Relaxed crystal structures

AgAlO2 (R-3m), relaxed in r2SCAN+rVV10:
{"group": "R-3m", "cell": {"a": 2.868, "c": 18.338}, "sites": [["Ag", "3a", 0, 0, 0], ["Al", "3b", 0, 0, 0.5], ["O", "6c", 0, 0, 0.1146]]}

CdSnN2 (R-3m), relaxed in r2SCAN+rVV10:
{"group": "R-3m", "cell": {"a": 3.247, "c": 16.586}, "sites": [["Cd", "3a", 0, 0, 0], ["Sn", "3b", 0, 0, 0.5], ["N", "6c", 0, 0, 0.2385]]}
